Relaxed structures from a DFT study of interstitial Ag in HfO2 (P21/c)

They can include metastable forms and reference structures, such as a clean host or a free molecule. Learned potentials proposed many of the starting structures, and made any amorphous part.

A periodic cell (AgHf48O96, charge +3), relaxed in HSE06:
145
Lattice="-4.2463 10.3485 -5.2284 4.2463 10.3485 5.2284 11.134 -5.1742 -5.2284" pbc="T T T"
Hf 7.793 7.549 -8.93
O 6.222 6.434 -7.96
O 6.705 9.09 -7.752
O 6.7 3.911 -7.726
O 8.518 1.69 -7.057
O 3.413 6.922 -7.039
O 8.538 6.868 -7.044
Hf -0.006 7.981 -6.76
Hf 5.134 7.988 -6.764
Hf 5.124 2.8 -6.749
Hf 7.343 10.552 -6.352
Hf 7.326 0.216 -6.287
Hf 2.272 5.433 -6.318
Hf 7.328 5.386 -6.316
Hf 2.21 10.566 -6.294
O 9.055 -0.893 -6.08
O 3.951 4.313 -6.041
O 9.05 4.285 -6.023
O -1.193 9.476 -6.029
O 3.932 9.48 -6.018
O 9.07 9.474 -6.036
O 10.893 -3.843 -5.359
O 10.897 1.329 -5.353
O 5.791 11.673 -5.374
O 5.753 1.332 -5.326
O 0.64 6.505 -5.33
O 5.767 6.51 -5.347
O 10.882 6.487 -5.281
O 0.641 11.694 -5.317
O 10.889 11.688 -5.338
O 6.247 3.839 -5.11
O 1.117 9.02 -5.104
O 6.26 9.017 -5.131
O 8.095 11.205 -4.458
O 8.082 0.87 -4.439
O 8.063 6.037 -4.415
O 2.964 6.064 -4.434
O -2.166 11.224 -4.437
O 2.959 11.242 -4.377
Hf 9.804 -0.216 -4.163
Hf 4.687 10.133 -4.17
Hf 9.742 4.916 -4.139
Hf 4.686 4.963 -4.14
Hf -0.46 10.133 -4.146
Hf 9.771 10.137 -4.134
Hf 9.816 15.319 -4.138
Hf 6.988 12.726 -3.781
Hf 6.879 2.361 -3.693
Hf 12.02 2.368 -3.697
Hf 6.89 7.549 -3.707
Hf 1.811 7.572 -3.696
Hf 12.018 12.724 -3.698
Hf 1.767 12.757 -3.717
Hf 11.712 7.539 -3.508
O 8.63 -1.706 -3.425
O 8.601 3.427 -3.417
O 3.476 3.481 -3.413
O -1.64 8.627 -3.419
O 8.627 8.613 -3.399
O 3.496 8.659 -3.4
O -1.61 13.794 -3.404
O 3.544 13.81 -3.409
O 8.676 13.784 -3.443
O 5.39 11.632 -2.793
O 10.458 1.246 -2.749
O 5.309 1.26 -2.705
O 5.313 6.438 -2.73
O 0.218 6.453 -2.726
O 0.272 11.591 -2.687
O 10.457 11.581 -2.719
O 5.331 16.789 -2.708
O 10.322 6.372 -2.645
O 5.938 14.326 -2.583
O 5.803 -1.245 -2.479
O 0.608 3.933 -2.542
O 5.792 3.915 -2.496
O 10.93 3.909 -2.521
O 0.661 9.07 -2.503
O 5.803 9.117 -2.509
O 0.706 14.257 -2.461
O 10.87 9.066 -2.435
O 2.49 1.729 -1.825
O 7.63 1.706 -1.803
O 12.772 1.72 -1.822
O 2.52 6.896 -1.81
O 7.584 6.914 -1.786
O 12.717 6.888 -1.82
O 7.633 12.084 -1.829
O 2.529 17.193 -1.817
O 2.613 12.053 -1.743
Hf 4.549 13.159 -1.72
Hf -0.887 2.766 -1.511
Hf 4.221 2.8 -1.527
Hf 9.351 2.787 -1.537
Hf -0.932 7.951 -1.532
Hf 4.242 7.974 -1.53
Hf -0.91 13.138 -1.511
Hf 9.272 7.971 -1.447
Hf 1.346 0.211 -1.089
Hf 1.339 5.39 -1.082
Hf 6.444 5.379 -1.091
Hf 1.255 10.435 -1.092
Hf 6.49 10.561 -1.094
Hf 1.265 15.794 -1.099
Hf 11.572 5.35 -1.048
O 3.046 4.299 -0.791
O 8.182 4.312 -0.815
O 13.301 4.308 -0.797
O 3.03 9.485 -0.777
O 8.165 9.493 -0.771
O 3.073 14.617 -0.844
O 4.912 11.694 -0.164
O 4.885 6.502 -0.105
O 10.009 6.512 -0.081
Ag 2.563 12.936 0
O 0.239 3.83 0.089
O 5.367 3.843 0.131
O 10.498 3.837 0.081
O 0.24 9.019 0.101
O 5.371 9.01 0.11
O 10.469 9.025 0.145
O 5.378 14.21 0.053
O 0.241 19.37 0.105
O 0.214 14.178 0.164
O 2.073 6.048 0.801
O 7.205 6.041 0.797
O 12.324 6.038 0.815
O 7.19 11.224 0.808
O 2.054 11.255 0.844
O 2.096 16.387 0.777
Hf 8.934 4.999 1.048
Hf 3.78 4.964 1.089
Hf 3.861 10.078 1.099
Hf 8.918 10.146 1.124
Hf 3.871 15.437 1.092
Hf 6.034 7.527 1.525
Hf 11.156 7.562 1.537
Hf 6.036 12.734 1.511
O 2.513 13.818 1.743
O 7.734 8.629 1.822
O 2.597 8.679 1.817
O 4.438 6.435 2.511
O 4.42 11.615 2.461
O 4.935 9.088 2.718
Hf 3.338 7.997 3.703

A periodic cell (AgHf48O96, charge +2, net moment 1 μB), relaxed in HSE06:
145
Lattice="-4.2463 10.3485 -5.2284 4.2463 10.3485 5.2284 11.134 -5.1742 -5.2284" pbc="T T T"
Hf 7.758 7.527 -8.922
O 6.198 6.414 -7.939
O 6.69 3.913 -7.716
O 6.683 9.082 -7.724
O 8.53 1.714 -7.047
O 3.398 6.887 -7.048
O 8.522 6.863 -7.034
Hf 5.11 2.799 -6.752
Hf -0.011 7.98 -6.752
Hf 5.106 7.974 -6.757
Hf 7.354 0.221 -6.319
Hf 2.227 5.391 -6.313
Hf 7.34 5.369 -6.328
Hf 7.361 10.541 -6.312
Hf 2.21 10.561 -6.323
O 9.114 4.305 -6.059
O 9.059 -0.878 -6.029
O 3.955 4.31 -6.016
O -1.191 9.488 -6.039
O 3.932 9.48 -6.031
O 9.058 9.457 -6.015
O 10.955 6.486 -5.401
O 0.651 11.696 -5.353
O 10.882 -3.851 -5.331
O 5.769 1.334 -5.335
O 10.887 1.324 -5.345
O 0.655 6.508 -5.348
O 5.811 6.514 -5.306
O 5.777 11.664 -5.344
O 10.887 11.672 -5.322
O 6.276 3.855 -5.077
O 1.127 9.024 -5.135
O 6.237 9.033 -5.112
O 8.188 6.112 -4.457
O 8.082 0.868 -4.429
O 2.971 6.058 -4.427
O -2.174 11.225 -4.427
O 2.956 11.239 -4.441
O 8.081 11.216 -4.425
Hf 10.063 4.954 -4.333
Hf 9.806 -0.227 -4.151
Hf -0.453 10.137 -4.157
Hf 4.665 4.96 -4.122
Hf 9.804 10.136 -4.133
Hf 4.653 10.155 -4.144
Hf 9.787 15.306 -4.143
Hf 6.871 2.324 -3.718
Hf 12.052 2.351 -3.697
Hf 1.776 7.554 -3.717
Hf 6.846 7.641 -3.702
Hf 12.068 7.563 -3.701
Hf 1.777 12.728 -3.697
Hf 6.908 12.722 -3.699
Hf 12.025 12.717 -3.704
O 8.695 3.399 -3.508
O 8.621 -1.721 -3.415
O 3.489 3.456 -3.415
O -1.627 8.623 -3.44
O 3.491 8.646 -3.417
O 8.599 8.635 -3.39
O -1.666 13.794 -3.389
O 3.492 13.834 -3.422
O 8.615 13.809 -3.409
O 10.479 6.423 -2.775
O 0.219 11.61 -2.751
O 10.455 1.247 -2.717
O 5.326 1.252 -2.73
O 0.208 6.43 -2.741
O 5.311 6.438 -2.676
O 5.331 11.614 -2.732
O 10.453 11.603 -2.717
O 5.324 16.784 -2.74
O 10.949 3.91 -2.552
Ag 8.129 5.174 -2.614
O 5.807 -1.255 -2.511
O 0.686 3.921 -2.503
O 5.782 3.925 -2.452
O 0.693 9.1 -2.542
O 5.805 9.101 -2.511
O 10.934 9.096 -2.497
O 0.661 14.26 -2.477
O 5.816 14.282 -2.517
O 2.497 1.714 -1.816
O 7.662 1.713 -1.837
O 12.769 1.702 -1.811
O 2.5 6.906 -1.803
O 12.772 6.892 -1.812
O 2.546 12.077 -1.839
O 7.639 12.069 -1.813
O 2.507 17.248 -1.788
O 7.565 6.949 -1.721
Hf -0.871 7.942 -1.58
Hf 9.415 2.707 -1.526
Hf -0.882 2.799 -1.521
Hf 4.192 2.785 -1.527
Hf 4.208 7.997 -1.531
Hf 9.39 8.024 -1.51
Hf -0.897 13.143 -1.53
Hf 4.256 13.17 -1.534
Hf 1.402 10.57 -1.164
Hf 1.326 0.211 -1.076
Hf 1.332 5.382 -1.093
Hf 11.595 5.389 -1.106
Hf 6.454 10.575 -1.077
Hf 1.333 15.734 -1.071
Hf 6.197 5.394 -0.894
O 8.072 4.236 -0.771
O 3.061 4.317 -0.787
O 13.289 4.29 -0.801
O 3.092 9.514 -0.824
O 8.178 9.48 -0.798
O 3.054 14.646 -0.801
O 9.984 6.493 -0.151
O 4.886 11.692 -0.112
O 4.772 6.551 -0.033
O 0.354 8.971 0.034
O 0.24 3.83 0.113
O 10.449 3.834 0.078
O 5.373 9.024 0.117
O 10.491 9.014 0.107
O 0.228 14.175 0.125
O 5.379 14.199 0.103
O 0.225 19.363 0.12
O 5.305 3.862 0.173
O 2.035 6.008 0.824
O 7.147 6.043 0.831
O 12.305 6.038 0.789
O 2.066 11.205 0.788
O 7.201 11.226 0.801
O 2.071 16.383 0.811
Hf 8.92 4.979 1.1
Hf 3.794 10.141 1.093
Hf 8.906 10.127 1.092
Hf 3.801 15.311 1.076
Hf 3.724 4.952 1.164
Hf 11.15 7.549 1.525
Hf 6.009 12.723 1.522
Hf 5.997 7.581 1.581
O 2.627 8.617 1.804
O 7.731 8.634 1.82
O 2.629 13.808 1.817
O 4.433 6.422 2.543
O 4.441 11.602 2.504
O 4.918 9.092 2.742
Hf 3.35 7.969 3.717

A periodic cell (AgHf48O96, charge +1), relaxed in HSE06:
145
Lattice="-4.2463 10.3485 -5.2284 4.2463 10.3485 5.2284 11.134 -5.1742 -5.2284" pbc="T T T"
Hf 7.774 7.535 -8.942
O 6.21 6.423 -7.949
O 6.689 3.917 -7.717
O 6.691 9.07 -7.726
O 8.554 6.85 -7.111
O 8.516 1.715 -7.024
O 3.401 6.881 -7.041
Hf 5.117 2.8 -6.752
Hf 5.107 7.972 -6.754
Hf -0.01 7.975 -6.75
Hf 7.348 0.181 -6.337
Hf 2.217 5.39 -6.316
Hf 7.358 5.413 -6.346
Hf 2.206 10.563 -6.322
Hf 7.346 10.551 -6.317
O 9.072 -0.886 -6.041
O 3.946 4.303 -6.015
O 9.088 4.32 -6.039
O 9.047 9.446 -6.013
O -1.192 9.477 -6.029
O 3.928 9.48 -6.036
O 5.776 1.31 -5.352
O 10.954 6.492 -5.381
O 0.647 11.697 -5.354
O 5.767 11.68 -5.354
O 10.892 -3.849 -5.34
O 10.884 1.327 -5.339
O 0.648 6.509 -5.341
O 5.804 6.5 -5.316
O 10.89 11.678 -5.326
O 6.27 3.827 -5.076
O 1.122 9.027 -5.124
O 6.231 9.032 -5.115
O 8.257 6.273 -4.583
O 8.053 0.766 -4.424
O 2.958 6.06 -4.428
O -2.161 11.233 -4.45
O 2.956 11.243 -4.446
O 8.085 11.231 -4.441
Hf 9.988 4.977 -4.252
Hf 9.82 -0.241 -4.144
Hf 4.643 4.963 -4.125
Hf -0.455 10.136 -4.149
Hf 9.8 10.137 -4.137
Hf 4.657 10.156 -4.147
Hf 9.794 15.304 -4.141
Hf 6.911 2.249 -3.749
Hf 12.031 2.36 -3.694
Hf 1.769 7.559 -3.702
Hf 6.876 7.626 -3.693
Hf 12.056 7.559 -3.702
Hf 1.777 12.732 -3.699
Hf 6.908 12.721 -3.704
Hf 12.023 12.72 -3.695
O 8.813 3.226 -3.579
O 8.632 -1.738 -3.416
O 3.472 3.463 -3.41
O -1.637 8.635 -3.417
O 3.481 8.656 -3.414
O 8.584 8.689 -3.366
O -1.655 13.816 -3.399
O 3.49 13.831 -3.412
O 8.62 13.812 -3.403
Ag 7.608 4.919 -3.073
O 10.471 6.432 -2.756
O 5.33 1.241 -2.741
O 10.473 1.223 -2.713
O 0.2 6.436 -2.729
O 5.292 6.457 -2.688
O 0.219 11.61 -2.748
O 5.332 11.618 -2.736
O 10.455 11.599 -2.724
O 5.328 16.777 -2.731
O 5.809 -1.264 -2.506
O 0.685 3.923 -2.506
O 10.952 3.927 -2.52
O 0.681 9.097 -2.521
O 5.799 9.111 -2.508
O 10.932 9.08 -2.505
O 0.665 14.264 -2.476
O 5.817 14.275 -2.513
O 5.736 3.929 -2.443
O 2.504 1.708 -1.824
O 7.644 1.72 -1.839
O 12.774 1.701 -1.815
O 2.507 6.901 -1.808
O 7.602 6.907 -1.77
O 12.779 6.885 -1.818
O 2.54 12.07 -1.833
O 7.649 12.061 -1.818
O 2.505 17.25 -1.782
Hf -0.88 2.795 -1.532
Hf 4.197 2.798 -1.519
Hf 9.384 2.766 -1.536
Hf -0.894 7.963 -1.542
Hf 4.223 7.991 -1.532
Hf 9.353 7.977 -1.521
Hf -0.895 13.146 -1.531
Hf 4.248 13.166 -1.533
Hf 1.332 0.211 -1.082
Hf 1.33 5.392 -1.091
Hf 11.592 5.394 -1.095
Hf 1.381 10.568 -1.137
Hf 6.46 10.573 -1.081
Hf 1.332 15.737 -1.068
Hf 6.33 5.431 -0.896
O 3.047 4.307 -0.782
O 8.131 4.28 -0.795
O 13.296 4.293 -0.793
O 3.075 9.498 -0.812
O 8.167 9.465 -0.784
O 3.052 14.65 -0.796
O 10.005 6.491 -0.127
O 4.889 11.69 -0.117
O 4.822 6.553 -0.04
O 0.246 3.838 0.106
O 10.483 3.836 0.095
O 0.315 9.001 0.07
O 5.372 9.03 0.12
O 10.483 8.997 0.103
O 0.229 14.184 0.124
O 5.374 14.199 0.105
O 0.234 19.365 0.122
O 5.332 3.873 0.168
O 2.051 6.038 0.809
O 12.322 6.043 0.796
O 2.078 11.217 0.79
O 7.208 11.231 0.797
O 2.07 16.387 0.82
O 7.185 6.065 0.855
Hf 3.748 4.963 1.139
Hf 8.934 4.959 1.082
Hf 3.789 10.136 1.089
Hf 8.906 10.114 1.085
Hf 3.8 15.313 1.084
Hf 11.149 7.543 1.525
Hf 6.01 12.719 1.518
Hf 5.994 7.584 1.582
O 2.617 8.626 1.813
O 7.725 8.641 1.833
O 2.626 13.808 1.811
O 4.437 6.425 2.538
O 4.446 11.599 2.498
O 4.918 9.09 2.741
Hf 3.345 7.971 3.716

A periodic cell (AgHf48O96, charge +3), relaxed in DD-r2SCAN (22% exact exchange):
145
Lattice="-4.2408 10.328 -5.2028 4.2408 10.328 5.2028 11.0645 -5.164 -5.2028" pbc="T T T"
Hf 7.728 7.537 -8.887
O 6.162 6.42 -7.915
O 6.651 3.907 -7.693
O 6.655 9.074 -7.718
O 8.441 1.708 -7.002
O 3.358 6.93 -6.984
O 8.46 6.877 -6.989
Hf 5.081 2.791 -6.715
Hf -0.025 7.961 -6.726
Hf 5.091 7.968 -6.73
Hf 7.27 0.213 -6.254
Hf 2.241 5.419 -6.288
Hf 7.272 5.372 -6.284
Hf 2.18 10.541 -6.265
Hf 7.288 10.527 -6.32
O 9.004 -0.873 -6.061
O 3.93 4.326 -6.032
O 9.005 4.3 -6.011
O -1.191 9.475 -6.018
O 3.91 9.481 -6.008
O 9.027 9.478 -6.025
O 10.819 -3.834 -5.325
O 5.703 1.332 -5.294
O 10.822 1.329 -5.321
O 0.614 6.493 -5.3
O 5.716 6.499 -5.315
O 10.81 6.477 -5.251
O 0.615 11.671 -5.287
O 5.742 11.651 -5.343
O 10.813 11.666 -5.305
O 6.208 3.829 -5.089
O 1.103 8.999 -5.084
O 6.222 8.996 -5.111
O 8.015 0.847 -4.396
O 2.92 6.028 -4.393
O 7.994 6.002 -4.372
O -2.182 11.181 -4.397
O 8.024 11.155 -4.411
O 2.921 11.201 -4.343
Hf 4.655 10.115 -4.15
Hf 9.745 -0.213 -4.14
Hf 9.684 4.909 -4.116
Hf 4.653 4.956 -4.12
Hf -0.468 10.116 -4.125
Hf 9.714 10.119 -4.11
Hf 9.757 15.292 -4.115
Hf 6.943 12.702 -3.765
Hf 6.833 2.36 -3.674
Hf 11.949 2.367 -3.678
Hf 6.844 7.537 -3.689
Hf 1.789 7.558 -3.679
Hf 1.748 12.731 -3.701
Hf 11.948 12.703 -3.679
Hf 11.643 7.526 -3.489
O 8.593 -1.725 -3.425
O 8.566 3.397 -3.42
O 3.465 3.451 -3.415
O -1.628 8.591 -3.418
O 3.483 8.62 -3.402
O 8.593 8.57 -3.403
O -1.597 13.746 -3.405
O 8.641 13.731 -3.446
O 3.527 13.767 -3.408
O 5.353 11.603 -2.777
O 10.393 1.242 -2.729
O 5.269 1.254 -2.686
O 0.203 6.438 -2.706
O 5.273 6.421 -2.711
O 0.255 11.567 -2.669
O 10.392 11.557 -2.7
O 5.29 16.751 -2.69
O 10.26 6.358 -2.627
O 5.906 14.298 -2.574
O 5.772 -1.242 -2.472
O 0.605 3.925 -2.532
O 5.762 3.909 -2.489
O 10.875 3.905 -2.511
O 0.658 9.054 -2.495
O 5.774 9.099 -2.502
O 0.703 14.229 -2.453
O 10.812 9.053 -2.425
O 2.458 1.746 -1.797
O 7.573 1.725 -1.776
O 12.689 1.738 -1.791
O 2.488 6.901 -1.784
O 7.524 6.924 -1.755
O 12.639 6.889 -1.794
O 7.572 12.086 -1.799
O 2.501 17.172 -1.794
O 2.59 12.035 -1.737
Hf 4.523 13.13 -1.712
Hf -0.887 2.76 -1.5
Hf 4.197 2.791 -1.517
Hf 9.303 2.777 -1.529
Hf -0.929 7.934 -1.522
Hf 4.218 7.953 -1.522
Hf -0.908 13.109 -1.503
Hf 9.223 7.954 -1.437
Hf 1.334 0.208 -1.084
Hf 1.328 5.376 -1.076
Hf 6.408 5.364 -1.086
Hf 1.248 10.415 -1.091
Hf 6.452 10.537 -1.091
Hf 1.253 15.757 -1.091
Hf 11.512 5.336 -1.043
O 3.043 4.31 -0.804
O 8.155 4.325 -0.831
O 13.249 4.321 -0.808
O 3.024 9.481 -0.787
O 8.142 9.501 -0.79
O 3.057 14.589 -0.844
O 4.879 11.672 -0.159
O 4.853 6.491 -0.098
O 9.955 6.502 -0.076
Ag 2.55 12.91 0.001
O 5.355 14.179 0.05
O 0.245 3.821 0.085
O 5.347 3.834 0.124
O 10.451 3.826 0.077
O 0.246 8.999 0.099
O 5.352 8.99 0.103
O 10.424 9.005 0.142
O 0.248 19.329 0.1
O 0.222 14.148 0.161
O 2.051 6.017 0.816
O 7.157 6.007 0.81
O 12.251 6.003 0.833
O 2.044 11.231 0.845
O 7.139 11.178 0.824
O 2.076 16.339 0.789
Hf 8.894 4.992 1.044
Hf 3.767 4.956 1.085
Hf 3.848 10.063 1.092
Hf 8.877 10.129 1.119
Hf 3.853 15.405 1.092
Hf 6.007 7.513 1.517
Hf 11.104 7.551 1.531
Hf 6.009 12.711 1.504
O 2.511 13.785 1.738
O 2.6 8.648 1.795
O 7.717 8.59 1.792
O 4.416 6.42 2.505
O 4.398 11.591 2.454
O 4.926 9.072 2.7
Hf 3.334 7.979 3.688

A periodic cell (AgHf48O96, charge +2, net moment 1 μB), relaxed in DD-r2SCAN (22% exact exchange):
145
Lattice="-4.2408 10.328 -5.2028 4.2408 10.328 5.2028 11.0645 -5.164 -5.2028" pbc="T T T"
Hf 7.693 7.516 -8.881
O 6.138 6.4 -7.896
O 6.64 3.907 -7.685
O 6.635 9.067 -7.692
O 8.453 1.732 -6.996
O 3.347 6.894 -6.995
O 8.448 6.869 -6.987
Hf 5.068 2.791 -6.718
Hf -0.029 7.96 -6.718
Hf 5.063 7.956 -6.723
Hf 7.298 0.219 -6.289
Hf 2.196 5.377 -6.283
Hf 7.285 5.358 -6.3
Hf 2.18 10.536 -6.292
Hf 7.304 10.519 -6.283
O 9.012 -0.855 -6.018
O 3.933 4.322 -6.005
O 9.064 4.313 -6.047
O -1.188 9.491 -6.029
O 3.91 9.481 -6.017
O 9.011 9.46 -6.006
O 10.884 6.478 -5.371
O 10.806 -3.84 -5.301
O 5.719 1.333 -5.303
O 10.813 1.325 -5.315
O 0.63 6.496 -5.316
O 5.76 6.502 -5.276
O 5.727 11.643 -5.312
O 0.627 11.673 -5.322
O 10.812 11.653 -5.291
O 6.238 3.847 -5.056
O 1.113 9.003 -5.114
O 6.198 9.013 -5.093
O 8.018 0.852 -4.392
O 2.929 6.024 -4.386
O 8.13 6.092 -4.435
O -2.191 11.18 -4.388
O 2.914 11.196 -4.398
O 8.015 11.175 -4.387
Hf 10.003 4.947 -4.313
Hf 9.748 -0.222 -4.131
Hf 4.632 4.952 -4.101
Hf -0.462 10.12 -4.137
Hf 4.621 10.137 -4.122
Hf 9.745 10.12 -4.112
Hf 9.729 15.279 -4.122
Hf 6.824 2.324 -3.698
Hf 11.981 2.35 -3.681
Hf 1.756 7.542 -3.699
Hf 6.803 7.627 -3.687
Hf 11.996 7.551 -3.685
Hf 1.756 12.706 -3.678
Hf 6.862 12.7 -3.682
Hf 11.954 12.696 -3.686
O 8.645 3.391 -3.498
O 8.582 -1.736 -3.416
O 3.478 3.428 -3.416
O -1.614 8.585 -3.443
O 3.481 8.605 -3.418
O 8.558 8.602 -3.389
O -1.651 13.744 -3.394
O 3.477 13.787 -3.417
O 8.578 13.762 -3.41
O 10.411 6.409 -2.759
O 5.286 1.249 -2.711
O 10.39 1.244 -2.701
O 0.195 6.415 -2.723
O 5.275 6.422 -2.658
O 0.204 11.585 -2.733
O 5.29 11.589 -2.713
O 10.388 11.578 -2.698
O 5.285 16.749 -2.72
Ag 8.083 5.164 -2.601
O 5.778 -1.25 -2.504
O 0.681 3.915 -2.496
O 10.891 3.906 -2.544
O 0.689 9.085 -2.534
O 5.776 9.085 -2.501
O 10.88 9.079 -2.491
O 0.657 14.235 -2.469
O 5.787 14.256 -2.509
O 5.755 3.919 -2.443
O 2.463 1.734 -1.787
O 7.608 1.725 -1.813
O 12.684 1.723 -1.784
O 2.467 6.914 -1.774
O 12.688 6.9 -1.786
O 2.511 12.076 -1.808
O 7.583 12.064 -1.786
O 2.474 17.235 -1.759
O 7.521 6.938 -1.704
Hf -0.87 7.923 -1.572
Hf 9.363 2.701 -1.515
Hf -0.882 2.791 -1.514
Hf 4.17 2.776 -1.517
Hf 4.185 7.978 -1.521
Hf 9.342 8.004 -1.504
Hf -0.896 13.114 -1.524
Hf 4.232 13.14 -1.524
Hf 1.391 10.546 -1.159
Hf 1.314 0.208 -1.071
Hf 1.321 5.368 -1.088
Hf 11.534 5.376 -1.1
Hf 6.418 10.55 -1.071
Hf 1.322 15.7 -1.065
Hf 6.163 5.381 -0.889
O 8.035 4.235 -0.767
O 3.06 4.333 -0.803
O 13.237 4.304 -0.816
O 3.092 9.519 -0.84
O 8.148 9.477 -0.81
O 3.052 14.64 -0.814
O 9.928 6.481 -0.146
O 4.856 11.67 -0.105
O 4.745 6.539 -0.028
O 0.356 8.953 0.029
O 0.245 3.822 0.106
O 10.406 3.826 0.074
O 5.353 9.003 0.113
O 10.447 8.995 0.101
O 0.233 14.147 0.12
O 5.36 14.168 0.099
O 0.231 19.324 0.114
O 5.282 3.85 0.17
O 2.009 5.973 0.841
O 7.102 6.015 0.845
O 12.233 6.007 0.803
O 2.041 11.159 0.804
O 7.154 11.183 0.816
O 2.048 16.329 0.827
Hf 8.88 4.97 1.098
Hf 3.78 10.124 1.089
Hf 8.867 10.11 1.087
Hf 3.787 15.284 1.072
Hf 3.71 4.946 1.16
Hf 11.098 7.537 1.517
Hf 5.983 12.701 1.515
Hf 5.972 7.569 1.573
O 2.634 8.577 1.775
O 7.713 8.596 1.794
O 2.638 13.758 1.788
O 4.412 6.407 2.535
O 4.42 11.577 2.497
O 4.906 9.077 2.724
Hf 3.346 7.95 3.7

A periodic cell (AgHf48O96, charge +1), relaxed in DD-r2SCAN (22% exact exchange):
145
Lattice="-4.2408 10.328 -5.2028 4.2408 10.328 5.2028 11.0645 -5.164 -5.2028" pbc="T T T"
Hf 7.707 7.524 -8.899
O 6.147 6.409 -7.904
O 6.639 3.912 -7.683
O 6.64 9.055 -7.692
O 8.478 6.856 -7.064
O 8.438 1.732 -6.971
O 3.348 6.888 -6.987
Hf 5.074 2.792 -6.716
Hf -0.029 7.956 -6.715
Hf 5.063 7.953 -6.719
Hf 7.291 0.18 -6.304
Hf 2.185 5.376 -6.285
Hf 7.301 5.401 -6.316
Hf 2.176 10.539 -6.29
Hf 7.289 10.527 -6.285
O 9.023 -0.861 -6.028
O 3.922 4.315 -6.001
O 9.038 4.328 -6.026
O 8.997 9.446 -6
O -1.19 9.48 -6.018
O 3.905 9.482 -6.023
O 10.882 6.484 -5.351
O 10.814 -3.839 -5.308
O 5.724 1.313 -5.318
O 10.808 1.327 -5.307
O 0.622 6.498 -5.308
O 5.753 6.488 -5.282
O 0.621 11.674 -5.321
O 5.716 11.658 -5.32
O 10.814 11.658 -5.294
O 6.234 3.824 -5.052
O 1.107 9.006 -5.102
O 6.192 9.012 -5.092
O 8.199 6.254 -4.556
O 7.986 0.749 -4.383
O 2.914 6.027 -4.386
O -2.18 11.189 -4.41
O 2.914 11.201 -4.404
O 8.018 11.191 -4.401
Hf 9.928 4.97 -4.232
Hf 9.759 -0.235 -4.122
Hf 4.608 4.955 -4.102
Hf -0.464 10.119 -4.128
Hf 4.624 10.138 -4.124
Hf 9.74 10.12 -4.114
Hf 9.734 15.278 -4.119
Hf 6.863 2.253 -3.727
Hf 11.958 2.359 -3.677
Hf 1.747 7.547 -3.683
Hf 11.983 7.548 -3.684
Hf 6.831 7.612 -3.674
Hf 1.754 12.71 -3.679
Hf 6.861 12.699 -3.685
Hf 11.951 12.699 -3.676
O 8.765 3.213 -3.574
O 8.593 -1.754 -3.416
O 3.459 3.435 -3.411
O -1.626 8.597 -3.417
O 3.469 8.617 -3.414
O 8.542 8.657 -3.362
O -1.642 13.767 -3.402
O 3.475 13.784 -3.409
O 8.581 13.765 -3.403
Ag 7.573 4.91 -3.042
O 5.288 1.238 -2.719
O 10.405 1.22 -2.694
O 0.184 6.421 -2.71
O 5.255 6.438 -2.668
O 10.403 6.418 -2.738
O 0.202 11.584 -2.729
O 5.29 11.593 -2.716
O 10.388 11.575 -2.704
O 5.287 16.743 -2.711
O 5.779 -1.258 -2.497
O 0.679 3.917 -2.497
O 10.894 3.922 -2.512
O 0.676 9.081 -2.512
O 5.768 9.095 -2.497
O 10.877 9.065 -2.497
O 0.659 14.237 -2.467
O 5.786 14.249 -2.504
O 5.706 3.918 -2.434
O 2.469 1.727 -1.794
O 7.589 1.735 -1.814
O 12.69 1.719 -1.787
O 2.474 6.908 -1.779
O 12.694 6.894 -1.789
O 2.505 12.068 -1.803
O 7.592 12.057 -1.789
O 2.472 17.237 -1.752
O 7.55 6.907 -1.745
Hf -0.881 2.787 -1.522
Hf 4.173 2.788 -1.509
Hf 9.336 2.757 -1.527
Hf -0.895 7.944 -1.532
Hf 4.198 7.973 -1.521
Hf 9.303 7.959 -1.512
Hf -0.895 13.116 -1.523
Hf 4.223 13.137 -1.523
Hf 1.319 0.207 -1.076
Hf 1.317 5.379 -1.085
Hf 11.528 5.381 -1.089
Hf 1.369 10.544 -1.132
Hf 6.423 10.548 -1.074
Hf 1.319 15.702 -1.062
Hf 6.291 5.418 -0.889
O 3.044 4.322 -0.796
O 8.096 4.285 -0.8
O 13.242 4.306 -0.807
O 3.074 9.501 -0.826
O 8.137 9.467 -0.794
O 3.048 14.643 -0.808
O 9.948 6.48 -0.12
O 4.857 11.668 -0.109
O 4.791 6.541 -0.034
O 0.249 3.829 0.101
O 10.436 3.827 0.09
O 0.318 8.982 0.066
O 5.351 9.008 0.117
O 10.437 8.978 0.099
O 0.233 14.156 0.12
O 5.352 14.169 0.101
O 0.237 19.325 0.118
O 5.308 3.861 0.165
O 2.026 6.005 0.825
O 12.248 6.011 0.812
O 2.053 11.172 0.808
O 7.158 11.188 0.814
O 2.046 16.334 0.837
O 7.137 6.034 0.87
Hf 3.732 4.956 1.136
Hf 8.893 4.952 1.08
Hf 3.774 10.12 1.086
Hf 8.866 10.098 1.083
Hf 3.784 15.286 1.081
Hf 11.096 7.532 1.519
Hf 5.981 12.697 1.513
Hf 5.967 7.572 1.575
O 2.622 8.588 1.786
O 7.706 8.602 1.808
O 2.633 13.758 1.785
O 4.415 6.41 2.532
O 4.423 11.574 2.492
O 4.905 9.075 2.724
Hf 3.339 7.953 3.7
